Relaxed structures: P63/mmc Ti(0001) on Fm-3m LiCl(100)

5 cells of Ti(0001) on 3 of LiCl(100), with [1-100] along [001]; the film is strained by +4.1% and +0.1% in the plane and −1.5% along its normal. The learned potential PET-MAD placed the film on the substrate, for up to three pairs of terminations. DFT then relaxed up to 6 Å on each side of the interface, with the rest of the substrate held and the rest of the film rigid, and the same atoms of each slab alone.

The interface (Cl24Li24Ti25), relaxed in r2SCAN+rVV10:
73
Lattice="3.5939 3.5939 0 -7.1879 3.5939 0 0 0 43.2" pbc="T T F"
Cl -3.591 3.591 6.904
Cl 0.003 3.591 6.904
Cl -3.591 7.185 6.904
Li -1.794 1.8 7.08
Li 1.8 1.8 7.08
Li -1.794 5.394 7.08
Li -7.179 3.6 9.445
Li -3.585 3.6 9.445
Li 0.009 3.6 9.445
Cl -1.797 1.794 9.511
Cl -5.391 5.388 9.511
Cl -1.797 5.389 9.511
Cl 0 0 12.029
Li -1.797 1.797 12.029
Li 1.797 1.797 12.029
Cl -3.594 3.594 12.029
Cl 0 3.594 12.029
Li -1.797 5.391 12.029
Li 0 0 14.57
Cl -1.797 1.797 14.57
Cl 1.797 1.797 14.57
Li -3.594 3.594 14.57
Li 0 3.594 14.57
Cl -1.797 5.391 14.57
Cl 0 0 17.112
Li -1.797 1.797 17.112
Li 1.797 1.797 17.112
Cl -3.594 3.594 17.112
Cl 0 3.594 17.112
Li -1.797 5.391 17.112
Li 0 0 19.653
Cl -1.797 1.797 19.653
Cl 1.797 1.797 19.653
Li -3.594 3.594 19.653
Li 0 3.594 19.653
Cl -1.797 5.391 19.653
Li -1.757 1.819 22.136
Li -5.402 5.366 22.078
Cl -3.643 3.614 22.226
Cl 0.068 3.602 22.175
Cl -3.576 7.145 22.233
Li -1.815 5.367 22.27
Cl -1.633 1.859 24.506
Li -3.517 3.315 24.798
Li 0.015 3.777 24.846
Cl -1.887 5.357 24.815
Li 3.415 3.571 24.916
Cl -5.384 5.156 25.489
Ti -1.553 2.448 27.308
Ti -3.539 4.658 27.417
Ti 1.514 3.281 27.541
Ti -0.6 5.28 27.491
Ti -6.427 3.939 27.662
Ti 0.107 2.034 29.608
Ti -4.737 3.351 29.625
Ti -1.936 4.092 29.594
Ti 1.003 4.857 29.706
Ti -4.119 6.141 29.664
Ti -1.373 2.48 31.937
Ti 1.502 3.199 31.937
Ti -6.405 3.918 31.937
Ti -3.53 4.637 31.937
Ti -0.654 5.355 31.937
Ti 0.24 1.948 34.262
Ti -4.792 3.386 34.262
Ti -1.917 4.105 34.262
Ti 0.958 4.824 34.262
Ti -4.073 6.261 34.262
Ti -1.404 2.465 36.399
Ti 1.471 3.183 36.399
Ti -6.436 3.902 36.399
Ti -3.561 4.621 36.399
Ti -0.685 5.34 36.399

The strained slab of P63/mmc Ti(0001) alone (Ti25), relaxed in r2SCAN+rVV10:
25
Lattice="3.5939 3.5939 0 -7.1879 3.5939 0 0 0 22.4" pbc="T T F"
Ti -1.483 2.122 6.754
Ti 1.392 2.841 6.754
Ti -6.515 3.56 6.754
Ti -3.639 4.279 6.754
Ti -0.764 4.997 6.754
Ti 0.126 1.582 8.88
Ti -4.905 3.019 8.88
Ti -2.03 3.738 8.88
Ti 0.845 4.457 8.88
Ti -4.186 5.895 8.88
Ti -1.477 2.13 11.196
Ti 1.398 2.849 11.196
Ti -6.508 3.568 11.196
Ti -3.633 4.287 11.196
Ti -0.758 5.005 11.196
Ti 0.136 1.598 13.521
Ti -4.895 3.036 13.521
Ti -2.02 3.755 13.521
Ti 0.855 4.473 13.521
Ti -4.177 5.911 13.521
Ti -1.508 2.115 15.658
Ti 1.367 2.833 15.658
Ti -6.539 3.552 15.658
Ti -3.664 4.271 15.658
Ti -0.789 4.99 15.658
